Relaxed structures: Pnma GeSe(001) on I41/a AgTcO4(001)

2 cells of GeSe(001) on 3 of AgTcO4(001), with [010] along [110]; the film is strained by +1.7% and −2.4% in the plane and +1.2% along its normal. The learned potential PET-MAD placed the film on the substrate, for up to three pairs of terminations. DFT then relaxed up to 6 Å on each side of the interface, with the rest of the substrate held and the rest of the film rigid, and the same atoms of each slab alone.

The interface (24 Ag, 40 Ge, 96 O, 40 Se and 24 Tc atoms), relaxed in r2SCAN+rVV10:
224
Lattice="5.2266 5.2266 0 -10.4532 5.2266 0 0 0 60.48" pbc="T T F"
O -1.469 0.839 6.778
O -3.767 4.388 6.777
O 1.46 4.388 6.777
O -6.695 6.066 6.778
O -1.469 6.066 6.778
O -3.767 9.615 6.777
Tc -7.843 5.226 7.726
Tc -2.617 5.226 7.726
Tc 2.61 5.226 7.726
Ag -0.005 2.612 7.859
Ag -5.232 7.839 7.859
Ag -0.005 7.839 7.859
O -7.017 4.027 8.676
O -1.791 4.027 8.676
O 3.436 4.027 8.676
O -8.669 6.427 8.672
O -3.442 6.427 8.672
O 1.785 6.427 8.672
O -0.779 1.225 9.765
O -4.452 4.006 9.759
O 0.775 4.006 9.759
O -6.006 6.452 9.765
O -0.779 6.452 9.765
O -4.452 9.233 9.759
Ag -2.617 2.612 10.642
Ag 2.609 2.612 10.642
Ag -2.618 7.839 10.642
Tc -0.001 0.001 10.705
Tc -5.227 5.227 10.705
Tc -0.001 5.227 10.705
O -6.444 4.471 11.665
O -1.218 4.471 11.665
O 4.009 4.471 11.665
O -9.234 5.982 11.663
O -4.007 5.981 11.663
O 1.219 5.981 11.663
O -1.227 1.883 12.651
O -4 3.343 12.651
O 1.227 3.343 12.651
O -6.453 7.11 12.651
O -1.227 7.11 12.651
O -4 8.57 12.651
Tc -5.227 2.613 13.617
Tc 0 2.613 13.617
Ag -7.84 5.227 13.617
Ag -2.613 5.227 13.617
Ag 2.613 5.227 13.617
Tc -5.227 7.84 13.617
O 0.73 1.387 14.583
O -5.957 3.84 14.583
O -0.73 3.84 14.583
O -4.496 6.613 14.583
O 0.73 6.613 14.583
O -5.957 9.067 14.583
O -1.883 1.387 15.512
O -3.343 3.84 15.512
O 1.883 3.84 15.512
O -7.11 6.613 15.512
O -1.883 6.613 15.512
O -3.343 9.067 15.512
Ag 0 0 16.478
Tc -2.613 2.613 16.478
Tc 2.613 2.613 16.478
Ag -5.227 5.227 16.478
Ag 0 5.227 16.478
Tc -2.613 7.84 16.478
O 1.387 1.883 17.444
O -6.613 3.343 17.444
O -1.387 3.343 17.444
O -3.84 7.11 17.444
O 1.387 7.11 17.444
O -6.613 8.57 17.444
O -1.387 0.73 18.374
O -3.84 4.497 18.374
O 1.387 4.497 18.374
O -6.613 5.957 18.374
O -1.387 5.957 18.374
O -3.84 9.723 18.374
Ag -5.227 2.613 19.34
Ag 0 2.613 19.34
Tc -7.84 5.227 19.34
Tc -2.613 5.227 19.34
Tc 2.613 5.227 19.34
Ag -5.227 7.84 19.34
O -7.11 4 20.306
O -1.883 4 20.306
O 3.343 4 20.306
O -8.57 6.453 20.306
O -3.343 6.453 20.306
O 1.883 6.453 20.306
O -0.73 1.227 21.235
O -4.497 4 21.235
O 0.73 4 21.235
O -5.957 6.453 21.235
O -0.73 6.453 21.235
O -4.496 9.226 21.235
Tc 0 0 22.201
Ag -2.613 2.613 22.201
Ag 2.613 2.613 22.201
Tc -5.227 5.227 22.201
Tc 0 5.227 22.201
Ag -2.613 7.84 22.201
O -6.453 4.497 23.167
O -1.227 4.497 23.167
O 4 4.497 23.167
O -9.226 5.957 23.167
O -4 5.957 23.167
O 1.227 5.957 23.167
O -4.03 3.379 24.138
O 1.233 3.36 24.137
O -6.434 7.055 24.089
O -1.248 7.095 24.137
O -1.239 1.887 24.159
O -3.999 8.586 24.187
Tc -5.262 2.639 25.097
Tc -0.004 2.644 25.1
Ag -7.866 5.192 25.113
Ag -2.611 5.207 25.119
Ag 2.624 5.275 25.09
Tc -5.215 7.753 25.086
O -4.484 6.505 26.015
O 0.757 1.435 26.087
O -6.029 3.85 26.059
O -0.729 3.885 26.065
O 0.747 6.663 26.061
O -6.049 8.883 26.124
O 2.026 4.01 27.046
O -1.925 1.454 27.086
O -3.468 3.932 27.137
O -7.116 6.486 27.097
O -1.795 6.595 27.105
O -3.473 8.966 27.133
Ag 0.116 0.195 27.888
Ag -0.044 5.157 27.933
Tc -7.496 8.003 27.853
Tc -2.836 2.585 28.035
Tc -2.639 7.767 28.075
Ag -5.311 5.189 28.15
O -6.212 8.632 28.786
O 1.128 7.016 28.882
O -3.764 6.884 29.016
O 1.752 2.406 29.144
O -6.737 3.371 29.058
O -1.773 3.212 29.218
Ge 0.846 3.858 29.938
Ge -0.478 0.443 30.337
Se 2.614 4.921 31.448
Se -6.605 6.446 31.4
Se -4.185 9.271 31.456
Se 0.042 2.437 31.768
Ge 0.872 6.836 32.081
Ge -1.853 4.213 32.205
Ge -8.184 5.607 33.086
Ge -5.767 8.033 33.068
Se -6.553 3.723 33.811
Se -0.222 5.316 33.816
Se -3.887 6.384 33.818
Se -2.905 2.653 33.873
Ge -1.091 0.881 34.434
Ge 1.59 3.488 34.422
Ge -5.028 4.855 35.495
Ge -2.401 7.464 35.555
Se 0.048 2.387 36.116
Se 2.664 5.001 36.165
Se -6.767 6.602 36.247
Se -4.154 9.216 36.247
Ge -1.717 4.167 36.739
Ge 0.897 6.78 36.739
Ge -8.249 5.474 37.974
Ge -5.636 8.087 37.974
Se -2.848 2.681 38.463
Se -0.234 5.294 38.463
Se -6.485 3.696 38.567
Se -3.872 6.309 38.567
Ge -1.092 0.897 39.049
Ge 1.522 3.511 39.049
Ge -5.002 4.82 40.289
Ge -2.388 7.434 40.289
Se 0.042 2.385 40.773
Se 2.655 4.999 40.773
Se -6.767 6.602 40.873
Se -4.154 9.216 40.873
Ge -1.717 4.167 41.365
Ge 0.897 6.78 41.365
Ge -8.249 5.474 42.599
Ge -5.636 8.087 42.599
Se -2.848 2.681 43.089
Se -0.234 5.294 43.089
Se -6.485 3.696 43.192
Se -3.872 6.309 43.192
Ge -1.092 0.897 43.675
Ge 1.522 3.511 43.675
Ge -5.002 4.82 44.915
Ge -2.388 7.434 44.915
Se 0.042 2.385 45.399
Se 2.655 4.999 45.399
Se -6.767 6.602 45.498
Se -4.154 9.216 45.498
Ge -1.717 4.167 45.99
Ge 0.897 6.78 45.99
Ge -8.249 5.474 47.225
Ge -5.636 8.087 47.225
Se -2.848 2.681 47.714
Se -0.234 5.294 47.714
Se -6.485 3.696 47.818
Se -3.872 6.309 47.818
Ge -1.097 0.919 48.407
Ge 1.516 3.533 48.407
Ge -4.956 4.781 49.516
Ge -2.343 7.394 49.516
Se 0.007 2.429 50.12
Se 2.621 5.043 50.12
Se -6.748 6.577 50.173
Se -4.135 9.191 50.173
Ge -1.769 4.202 50.728
Ge 0.844 6.816 50.728
Ge -8.249 5.468 51.868
Ge -5.636 8.081 51.868
Se -6.431 3.65 52.32
Se -3.818 6.263 52.32
Se -2.824 2.642 52.438
Se -0.21 5.255 52.438
Ge -4.402 4.235 53.706
Ge -1.788 6.848 53.706

The strained slab of Pnma GeSe(001) alone (40 Ge and 40 Se atoms), relaxed in r2SCAN+rVV10:
80
Lattice="5.2266 5.2266 0 -10.4532 5.2266 0 0 0 38.4" pbc="T T F"
Ge -0.511 0.32 7.494
Ge 2.102 2.933 7.492
Se -6.754 6.565 8.725
Se -4.14 9.178 8.726
Se 0.106 2.316 8.915
Se 2.719 4.928 8.915
Ge -1.721 4.141 9.304
Ge 0.893 6.754 9.305
Ge -8.315 5.514 10.452
Ge -5.702 8.127 10.453
Se -2.856 2.662 11.014
Se -6.543 3.74 11.013
Se -0.242 5.275 11.014
Se -3.93 6.353 11.013
Ge -1.045 0.856 11.661
Ge 1.569 3.469 11.661
Ge -5.037 4.846 12.742
Ge -2.423 7.459 12.743
Se 0.03 2.394 13.364
Se 2.643 5.007 13.365
Se -6.785 6.597 13.456
Se -4.172 9.211 13.456
Ge -1.735 4.162 13.948
Ge 0.879 6.775 13.948
Ge -8.267 5.469 15.183
Ge -5.654 8.082 15.183
Se -2.865 2.676 15.672
Se -0.252 5.289 15.672
Se -6.503 3.691 15.776
Se -3.89 6.304 15.776
Ge -1.109 0.892 16.258
Ge 1.504 3.506 16.258
Ge -5.02 4.815 17.498
Ge -2.406 7.429 17.498
Se 0.024 2.381 17.982
Se 2.638 4.994 17.982
Se -6.785 6.597 18.081
Se -4.172 9.211 18.081
Ge -1.735 4.162 18.574
Ge 0.879 6.775 18.574
Ge -8.267 5.469 19.808
Ge -5.654 8.082 19.808
Se -2.865 2.676 20.297
Se -0.252 5.289 20.297
Se -6.503 3.691 20.401
Se -3.89 6.304 20.401
Ge -1.109 0.892 20.884
Ge 1.504 3.506 20.884
Ge -5.02 4.815 22.124
Ge -2.406 7.429 22.124
Se 0.024 2.381 22.608
Se 2.638 4.994 22.608
Se -6.785 6.597 22.707
Se -4.172 9.211 22.707
Ge -1.735 4.162 23.199
Ge 0.879 6.775 23.199
Ge -8.267 5.469 24.434
Ge -5.654 8.082 24.434
Se -2.865 2.676 24.923
Se -0.252 5.289 24.923
Se -6.503 3.691 25.027
Se -3.89 6.304 25.027
Ge -1.115 0.914 25.616
Ge 1.498 3.528 25.616
Ge -4.974 4.776 26.724
Ge -2.361 7.389 26.724
Se -0.01 2.425 27.328
Se 2.603 5.038 27.328
Se -6.766 6.572 27.382
Se -4.153 9.186 27.382
Ge -1.787 4.198 27.937
Ge 0.826 6.811 27.937
Ge -8.267 5.463 29.076
Ge -5.654 8.076 29.076
Se -6.449 3.645 29.529
Se -3.836 6.258 29.529
Se -2.842 2.637 29.646
Se -0.228 5.25 29.646
Ge -4.42 4.23 30.915
Ge -1.806 6.843 30.915
